Relaxed structures: I41/amd Sn(100) on C2/m CoGe(001)

6 cells of Sn(100) on 5 of CoGe(001), with [013] along [1-50]; the film is strained by −1.0% and −3.1% in the plane and +1.4% along its normal. The learned potential PET-MAD placed the film on the substrate, for up to three pairs of terminations. DFT then relaxed up to 6 Å on each side of the interface, with the rest of the substrate held and the rest of the film rigid, and the same atoms of each slab alone.

The interface (Co60Ge60Sn48), relaxed in r2SCAN+rVV10:
168
Lattice="-9.26 -5.7774 0 9.26 -5.7774 0 0 0 38.4" pbc="T T F"
Ge -0.003 -11.454 7.16
Ge -5.559 -5.676 7.16
Ge -1.855 -5.676 7.16
Ge 1.849 -5.676 7.16
Ge 5.553 -5.676 7.16
Ge -1.854 -8.327 7.726
Ge 1.85 -8.327 7.726
Ge -3.706 -2.55 7.726
Ge -0.002 -2.55 7.726
Ge 3.702 -2.55 7.726
Co -3.706 -6.962 7.91
Co -0.002 -6.962 7.91
Co 3.702 -6.962 7.91
Co -1.854 -1.185 7.91
Co 1.85 -1.185 7.91
Co -0.003 -9.524 8.451
Co -5.559 -3.747 8.451
Co -1.855 -3.747 8.451
Co 1.849 -3.747 8.451
Co 5.553 -3.747 8.451
Co -5.558 -6.162 9.517
Co -1.854 -6.162 9.517
Co 1.85 -6.162 9.517
Co 5.554 -6.162 9.517
Co -0.002 -0.385 9.517
Ge -7.41 -4.73 9.563
Ge -3.706 -4.73 9.563
Ge -0.002 -4.73 9.563
Ge 3.702 -4.73 9.563
Ge 7.406 -4.73 9.563
Ge -3.708 -7.647 10.163
Ge -0.004 -7.647 10.163
Ge 3.7 -7.647 10.163
Ge -1.856 -1.869 10.163
Ge 1.848 -1.869 10.163
Co -0.001 -9.901 10.949
Co -5.557 -4.123 10.949
Co -1.853 -4.123 10.949
Co 1.851 -4.123 10.949
Co 5.555 -4.123 10.949
Ge -5.557 -6.416 11.887
Ge -1.853 -6.416 11.887
Ge 1.851 -6.416 11.887
Ge 5.555 -6.416 11.887
Ge -0.001 -0.639 11.887
Ge -1.852 -9.358 12.333
Ge 1.852 -9.358 12.333
Ge -3.704 -3.581 12.333
Ge 0 -3.581 12.333
Ge 3.704 -3.581 12.333
Co -3.704 -7.932 12.546
Co 0 -7.932 12.546
Co 3.704 -7.932 12.546
Co -1.852 -2.154 12.546
Co 1.852 -2.154 12.546
Co 0 -10.342 13.381
Co -5.556 -4.565 13.381
Co -1.852 -4.565 13.381
Co 1.852 -4.565 13.381
Co 5.556 -4.565 13.381
Co -5.556 -6.976 14.216
Co -1.852 -6.976 14.216
Co 1.852 -6.976 14.216
Co 5.556 -6.976 14.216
Co 0 -1.198 14.216
Ge -7.408 -5.55 14.429
Ge -3.704 -5.55 14.429
Ge 0 -5.55 14.429
Ge 3.704 -5.55 14.429
Ge 7.408 -5.55 14.429
Ge -3.704 -8.476 14.909
Ge 0 -8.476 14.909
Ge 3.704 -8.476 14.909
Ge -1.852 -2.699 14.909
Ge 1.852 -2.699 14.909
Co -0.008 -10.757 15.778
Co -5.556 -4.978 15.774
Co -1.845 -4.984 15.776
Co 1.854 -5.001 15.802
Co 5.554 -4.996 15.8
Ge 0 -1.474 16.642
Ge -1.845 -7.255 16.654
Ge -5.554 -7.245 16.657
Ge 1.856 -7.244 16.697
Ge 5.54 -7.241 16.684
Ge -1.858 -10.192 17.14
Ge 1.848 -10.185 17.108
Ge -3.703 -4.405 17.108
Ge 0.006 -4.409 17.14
Ge 3.705 -4.425 17.146
Co -3.71 -8.751 17.295
Co 0.001 -8.75 17.301
Co 3.698 -8.745 17.291
Co -1.855 -2.97 17.285
Co 1.865 -2.977 17.286
Co 0.006 -11.162 18.172
Co -5.558 -5.35 18.169
Co -1.854 -5.385 18.167
Co 1.857 -5.363 18.245
Co 5.545 -5.362 18.242
Co -5.553 -7.735 19.043
Co -1.856 -7.74 19.035
Co 0.013 -1.97 18.995
Co 1.841 -7.684 19.105
Co 5.552 -7.689 19.07
Ge -7.391 -6.301 19.272
Ge -3.724 -6.298 19.26
Ge 7.427 -6.261 19.332
Ge -0.021 -6.24 19.359
Ge 3.702 -6.234 19.45
Ge 0.021 -9.287 19.59
Ge -3.692 -9.248 19.61
Ge 3.687 -9.187 19.607
Ge -1.882 -3.5 19.559
Ge 1.877 -3.466 19.6
Co 0.08 -11.448 20.625
Co -1.957 -5.64 20.614
Co -5.562 -5.537 20.597
Co 1.792 -5.596 20.796
Co 5.631 -5.618 20.781
Sn -0.181 -2.272 21.527
Sn -1.591 -7.952 21.604
Sn -5.509 -7.706 21.624
Sn 1.446 -7.97 21.737
Sn -3.341 -2.241 21.656
Sn -7.345 -4.957 22.268
Sn -3.798 -4.973 22.289
Sn 3.725 -6.219 22.468
Sn -0.469 -5.281 22.527
Sn 7.822 -5.561 22.563
Sn 1.984 -3.775 22.716
Sn 5.574 -3.78 22.697
Sn -4.265 -4.574 25.149
Sn 4.252 -7.398 25.202
Sn -7.357 -4.604 25.161
Sn -1.926 -1.61 25.165
Sn -1.218 -4.54 25.302
Sn -1.114 -10.275 25.379
Sn 1.114 -7.456 25.351
Sn -1.949 -7.418 25.405
Sn 4.943 -4.482 25.439
Sn -5.037 -7.388 25.453
Sn 1.858 -4.549 25.475
Sn 1.131 -1.653 25.483
Sn -0.434 -10.294 28.33
Sn -5.774 -7.401 28.33
Sn -2.688 -7.401 28.33
Sn 0.399 -7.401 28.33
Sn 3.486 -7.401 28.33
Sn 6.572 -7.401 28.33
Sn -6.608 -4.517 28.33
Sn -3.521 -4.517 28.33
Sn -0.434 -4.517 28.33
Sn 2.652 -4.517 28.33
Sn 5.739 -4.517 28.33
Sn 0.399 -1.624 28.33
Sn -1.109 -10.287 31.266
Sn 1.977 -10.287 31.266
Sn -5.112 -7.4 31.265
Sn -2.026 -7.4 31.265
Sn 1.061 -7.4 31.265
Sn 4.147 -7.4 31.265
Sn -4.196 -4.509 31.266
Sn -1.109 -4.509 31.266
Sn 1.977 -4.509 31.266
Sn 5.064 -4.509 31.266
Sn -2.026 -1.623 31.265
Sn 1.061 -1.623 31.265

The strained slab of I41/amd Sn(100) alone (Sn48), relaxed in r2SCAN+rVV10:
48
Lattice="-9.26 -5.7774 0 9.26 -5.7774 0 0 0 22.4" pbc="T T F"
Sn -0.324 -10.245 6.813
Sn -5.749 -7.357 6.819
Sn -2.661 -7.357 6.813
Sn 0.425 -7.357 6.812
Sn 3.512 -7.357 6.817
Sn 6.598 -7.357 6.815
Sn -6.498 -4.468 6.814
Sn -3.411 -4.468 6.808
Sn -0.325 -4.468 6.812
Sn 2.763 -4.468 6.815
Sn 5.848 -4.468 6.807
Sn 0.426 -1.579 6.808
Sn -1.031 -10.245 9.708
Sn 2.055 -10.244 9.709
Sn -5.036 -7.356 9.712
Sn -1.95 -7.356 9.707
Sn 1.137 -7.356 9.707
Sn 4.224 -7.356 9.71
Sn -4.118 -4.468 9.705
Sn -1.031 -4.467 9.707
Sn 2.055 -4.467 9.71
Sn 5.142 -4.467 9.704
Sn -1.95 -1.579 9.709
Sn 1.136 -1.579 9.704
Sn -0.364 -10.245 12.687
Sn -5.704 -7.352 12.687
Sn -2.617 -7.352 12.687
Sn 0.47 -7.352 12.687
Sn 3.556 -7.352 12.687
Sn 6.643 -7.352 12.687
Sn -6.537 -4.468 12.687
Sn -3.45 -4.468 12.687
Sn -0.364 -4.468 12.687
Sn 2.723 -4.468 12.687
Sn 5.81 -4.468 12.687
Sn 0.47 -1.575 12.687
Sn -1.039 -10.238 15.624
Sn 2.048 -10.238 15.624
Sn -5.042 -7.351 15.623
Sn -1.955 -7.351 15.623
Sn 1.132 -7.351 15.623
Sn 4.218 -7.351 15.623
Sn -4.125 -4.46 15.624
Sn -1.039 -4.46 15.624
Sn 2.048 -4.46 15.624
Sn 5.135 -4.46 15.624
Sn -1.955 -1.574 15.623
Sn 1.132 -1.574 15.623

The interface (Co60Ge60Sn48), relaxed in r2SCAN+rVV10:
168
Lattice="-9.26 -5.7774 0 9.26 -5.7774 0 0 0 38.4" pbc="T T F"
Co 0 -9.299 6.932
Co -5.556 -3.522 6.932
Co -1.852 -3.522 6.932
Co 1.851 -3.522 6.932
Co 5.556 -3.522 6.932
Ge -7.408 -4.649 7.642
Ge -3.704 -4.649 7.642
Ge 0 -4.649 7.642
Ge 3.704 -4.649 7.642
Ge 7.408 -4.649 7.642
Co -5.557 -6.157 7.831
Co -1.853 -6.157 7.831
Co 1.851 -6.157 7.831
Co 5.555 -6.157 7.831
Co -0.001 -0.379 7.831
Ge -3.707 -7.561 8.404
Ge -0.003 -7.561 8.404
Ge 3.701 -7.561 8.404
Ge -1.855 -1.784 8.404
Ge 1.849 -1.784 8.404
Co -0.001 -9.91 9.202
Co -5.557 -4.133 9.202
Co -1.853 -4.133 9.202
Co 1.851 -4.133 9.202
Co 5.555 -4.133 9.202
Ge -5.556 -6.426 10.137
Ge -1.852 -6.426 10.137
Ge 1.852 -6.426 10.137
Ge 5.556 -6.426 10.137
Ge 0 -0.648 10.137
Ge -1.853 -9.381 10.544
Ge 1.851 -9.381 10.544
Ge -3.705 -3.603 10.544
Ge -0.001 -3.603 10.544
Ge 3.703 -3.604 10.544
Co -3.702 -7.929 10.818
Co 0.002 -7.929 10.818
Co 3.706 -7.929 10.818
Co -1.85 -2.152 10.818
Co 1.854 -2.152 10.818
Co -0.002 -10.342 11.629
Co -5.558 -4.565 11.629
Co -1.854 -4.565 11.629
Co 1.85 -4.565 11.629
Co 5.554 -4.565 11.629
Co -5.556 -6.976 12.471
Co -1.852 -6.976 12.471
Co 1.852 -6.976 12.471
Co 5.556 -6.976 12.471
Co 0 -1.198 12.471
Ge -7.408 -5.55 12.684
Ge -3.704 -5.55 12.684
Ge 0 -5.55 12.684
Ge 3.704 -5.55 12.684
Ge 7.408 -5.55 12.684
Ge -3.704 -8.476 13.165
Ge 0 -8.476 13.165
Ge 3.704 -8.476 13.165
Ge -1.852 -2.699 13.165
Ge 1.852 -2.699 13.165
Co 0 -10.747 14.033
Co -5.556 -4.969 14.033
Co -1.852 -4.969 14.033
Co 1.852 -4.969 14.033
Co 5.556 -4.969 14.033
Ge -5.556 -7.239 14.902
Ge -1.852 -7.239 14.902
Ge 1.852 -7.239 14.902
Ge 5.556 -7.239 14.902
Ge 0 -1.462 14.902
Ge -1.851 -10.168 15.384
Ge 1.849 -10.179 15.376
Ge -3.707 -4.406 15.375
Ge 0 -4.404 15.375
Ge 3.704 -4.389 15.384
Co 3.703 -8.751 15.579
Co -3.704 -8.741 15.582
Co 0.006 -8.744 15.588
Co -1.853 -2.974 15.573
Co 1.843 -2.969 15.584
Co -5.565 -5.367 16.448
Co -1.854 -5.37 16.441
Co -0.002 -11.128 16.467
Co 1.854 -5.356 16.457
Co 5.555 -5.343 16.463
Co -5.562 -7.784 17.236
Co -1.856 -7.783 17.238
Co 5.557 -7.746 17.235
Co 1.846 -7.764 17.262
Co 0.002 -1.984 17.265
Ge -3.712 -6.37 17.448
Ge -7.415 -6.359 17.477
Ge 0 -6.364 17.455
Ge 3.7 -6.35 17.474
Ge 7.414 -6.345 17.482
Ge -5.555 -3.502 17.903
Ge -1.862 -3.499 17.893
Ge 0.019 -9.287 17.972
Ge 1.823 -3.513 17.959
Ge 5.562 -3.511 17.972
Co -5.565 -5.833 18.887
Co -1.855 -5.817 18.863
Co 1.83 -5.809 18.916
Co 5.562 -5.813 18.92
Co 0.01 -0.044 18.944
Ge -5.549 -8.054 19.591
Ge 5.54 -8.06 19.618
Ge -1.84 -8.024 19.605
Ge 1.855 -8.049 19.672
Ge -0.013 -2.309 19.662
Ge -3.713 -5.268 20.098
Ge -0.026 -5.179 20.107
Ge 3.713 -5.219 20.083
Ge 7.407 -5.191 20.119
Ge -7.412 -5.139 20.13
Co -1.92 -3.706 20.235
Co -5.543 -3.706 20.253
Co -0.06 -9.446 20.488
Co 1.933 -3.707 20.453
Co 5.565 -3.704 20.522
Sn -2.227 -8.318 22.445
Sn 3.889 -8.206 22.436
Sn 3.892 -2.575 22.41
Sn -0.104 -11.219 22.544
Sn -2.235 -2.477 22.45
Sn 0.834 -8.123 22.557
Sn -6.199 -5.461 22.617
Sn 5.881 -5.464 22.616
Sn 0.829 -2.509 22.555
Sn 2.761 -5.407 22.718
Sn -3.182 -5.472 22.752
Sn -0.237 -5.35 22.802
Sn 4.426 -8.304 25.413
Sn -1.744 -2.507 25.434
Sn -4.798 -8.322 25.463
Sn -1.739 -8.333 25.512
Sn 1.343 -8.302 25.512
Sn -7 -5.403 25.512
Sn 8.441 -5.424 25.5
Sn 1.392 -2.506 25.478
Sn -3.936 -5.428 25.608
Sn 2.241 -5.409 25.618
Sn 5.335 -5.431 25.558
Sn -0.855 -5.414 25.655
Sn -0.121 -11.22 28.53
Sn -2.374 -8.327 28.53
Sn 0.713 -8.327 28.53
Sn 3.799 -8.327 28.53
Sn -6.294 -5.443 28.53
Sn -3.207 -5.443 28.53
Sn -0.121 -5.443 28.53
Sn 2.966 -5.443 28.53
Sn 6.053 -5.443 28.53
Sn -2.374 -2.549 28.53
Sn 0.713 -2.549 28.53
Sn 3.799 -2.549 28.53
Sn -4.799 -8.326 31.466
Sn -1.712 -8.326 31.466
Sn 1.374 -8.326 31.466
Sn 4.461 -8.326 31.466
Sn -6.969 -5.435 31.467
Sn -3.882 -5.435 31.467
Sn -0.796 -5.435 31.467
Sn 2.291 -5.435 31.467
Sn 5.378 -5.435 31.467
Sn 8.464 -5.435 31.467
Sn -1.712 -2.549 31.466
Sn 1.375 -2.549 31.466

The interface (Co60Ge60Sn48), relaxed in r2SCAN+rVV10:
168
Lattice="-9.26 -5.7774 0 9.26 -5.7774 0 0 0 38.4" pbc="T T F"
Co -0.002 -9.362 6.843
Co -5.558 -3.585 6.843
Co -1.854 -3.585 6.843
Co 1.85 -3.585 6.843
Co 5.554 -3.585 6.843
Ge -0.001 -11.484 7.684
Ge -5.557 -5.706 7.684
Ge -1.853 -5.706 7.684
Ge 1.851 -5.706 7.684
Ge 5.555 -5.706 7.684
Ge -1.854 -8.459 7.85
Ge 1.85 -8.459 7.85
Ge -3.706 -2.682 7.85
Ge -0.002 -2.682 7.85
Ge 3.702 -2.682 7.85
Co -3.703 -7.076 8.431
Co 0.001 -7.076 8.431
Co 3.705 -7.076 8.431
Co -1.851 -1.298 8.431
Co 1.853 -1.298 8.431
Co -0.004 -9.485 9.14
Co -5.56 -3.708 9.14
Co -1.856 -3.708 9.14
Co 1.848 -3.708 9.14
Co 5.552 -3.708 9.14
Co -5.556 -6.141 10.053
Co -1.852 -6.141 10.053
Co 1.852 -6.141 10.053
Co 5.556 -6.141 10.053
Co 0 -0.363 10.053
Ge -7.409 -4.686 10.173
Ge -3.705 -4.686 10.173
Ge -0.001 -4.686 10.173
Ge 3.703 -4.686 10.173
Ge 7.407 -4.686 10.173
Ge -3.707 -7.657 10.711
Ge -0.003 -7.657 10.711
Ge 3.701 -7.657 10.711
Ge -1.855 -1.88 10.711
Ge 1.849 -1.88 10.711
Co 0 -9.92 11.566
Co -5.556 -4.143 11.566
Co -1.852 -4.143 11.566
Co 1.852 -4.143 11.566
Co 5.556 -4.143 11.566
Ge -5.556 -6.431 12.442
Ge -1.852 -6.431 12.442
Ge 1.852 -6.431 12.442
Ge 5.556 -6.431 12.442
Ge 0 -0.654 12.442
Ge -1.852 -9.358 12.922
Ge 1.852 -9.358 12.922
Ge -3.704 -3.581 12.922
Ge 0 -3.581 12.922
Ge 3.704 -3.581 12.922
Co -3.704 -7.932 13.135
Co 0 -7.932 13.135
Co 3.704 -7.932 13.135
Co -1.852 -2.154 13.135
Co 1.852 -2.154 13.135
Co 0 -10.342 13.97
Co -5.556 -4.565 13.97
Co -1.852 -4.565 13.97
Co 1.852 -4.565 13.97
Co 5.556 -4.565 13.97
Co -5.556 -6.976 14.805
Co -1.852 -6.976 14.805
Co 1.852 -6.976 14.805
Co 5.556 -6.976 14.805
Co 0 -1.198 14.805
Ge -7.408 -5.55 15.018
Ge -3.704 -5.55 15.018
Ge 0 -5.55 15.018
Ge 3.704 -5.55 15.018
Ge 7.408 -5.55 15.018
Ge -3.711 -8.482 15.48
Ge -0.002 -8.486 15.478
Ge 3.732 -8.486 15.468
Ge -1.835 -2.709 15.465
Ge 1.825 -2.713 15.464
Co 0.017 -10.759 16.409
Co -5.573 -4.987 16.394
Co -1.856 -5.025 16.398
Co 1.869 -4.997 16.377
Co 5.557 -4.981 16.392
Ge -1.853 -7.262 17.216
Ge 1.887 -7.257 17.178
Ge -5.637 -7.248 17.192
Ge 5.635 -7.237 17.221
Ge -0.007 -1.44 17.247
Ge -1.835 -10.195 17.737
Ge -3.703 -4.406 17.733
Ge -0.001 -4.425 17.708
Ge 3.719 -4.347 17.748
Ge 1.85 -10.123 17.78
Co -1.836 -3.001 17.827
Co 1.815 -2.978 17.84
Co -3.657 -8.685 17.91
Co -0.037 -8.676 17.921
Co 3.753 -8.707 17.865
Co -5.587 -5.375 18.843
Co 1.87 -5.375 18.823
Co 5.596 -5.344 18.837
Co 0.014 -11.079 18.892
Co -1.853 -5.377 18.903
Ge -3.783 -6.645 19.391
Ge 0.061 -6.645 19.413
Co -5.668 -7.943 19.5
Co 1.935 -7.943 19.518
Ge 3.757 -6.543 19.484
Co -0.008 -2.004 19.53
Co 5.652 -7.831 19.55
Co -1.862 -7.827 19.772
Ge -7.416 -6.392 19.899
Ge 7.433 -6.276 19.98
Ge -1.8 -3.365 20.137
Ge -5.446 -3.525 20.187
Ge 1.726 -3.518 20.172
Ge 5.503 -3.539 20.201
Ge 0.013 -9.237 20.269
Sn -1.87 -5.801 21.556
Sn 2.311 -7.397 22.008
Sn 3.656 -2.551 22.165
Sn -3.693 -2.403 22.213
Sn -0.038 -2.393 22.229
Sn -2.428 -8.549 22.502
Sn -7.436 -5.893 22.735
Sn 7.345 -5.723 22.768
Sn -4.511 -5.263 22.763
Sn 4.263 -5.359 22.983
Sn 0.562 -5.179 23.09
Sn 0.424 -9.167 23.179
Sn -3.348 -8.461 25.614
Sn -4.049 -5.577 25.625
Sn -1.045 -5.584 25.624
Sn 8.264 -5.644 25.62
Sn -3.353 -2.684 25.611
Sn 2.855 -8.526 25.716
Sn -7.184 -5.646 25.664
Sn 2.163 -5.621 25.684
Sn 2.831 -2.721 25.738
Sn 5.21 -5.576 25.779
Sn -0.277 -2.727 25.771
Sn -0.338 -8.461 25.883
Sn -2.55 -8.498 28.681
Sn 0.537 -8.498 28.681
Sn 3.623 -8.498 28.681
Sn -7.89 -5.604 28.681
Sn -4.803 -5.604 28.681
Sn -1.717 -5.604 28.681
Sn 1.37 -5.604 28.681
Sn 4.457 -5.604 28.681
Sn 7.543 -5.604 28.681
Sn -2.55 -2.72 28.681
Sn 0.537 -2.72 28.681
Sn 3.623 -2.72 28.681
Sn -3.225 -8.49 31.617
Sn -0.138 -8.49 31.617
Sn 2.948 -8.49 31.617
Sn -7.228 -5.604 31.616
Sn -4.141 -5.604 31.616
Sn -1.055 -5.604 31.616
Sn 2.032 -5.604 31.616
Sn 5.119 -5.604 31.616
Sn 8.205 -5.604 31.616
Sn -3.225 -2.712 31.617
Sn -0.138 -2.712 31.617
Sn 2.948 -2.712 31.617
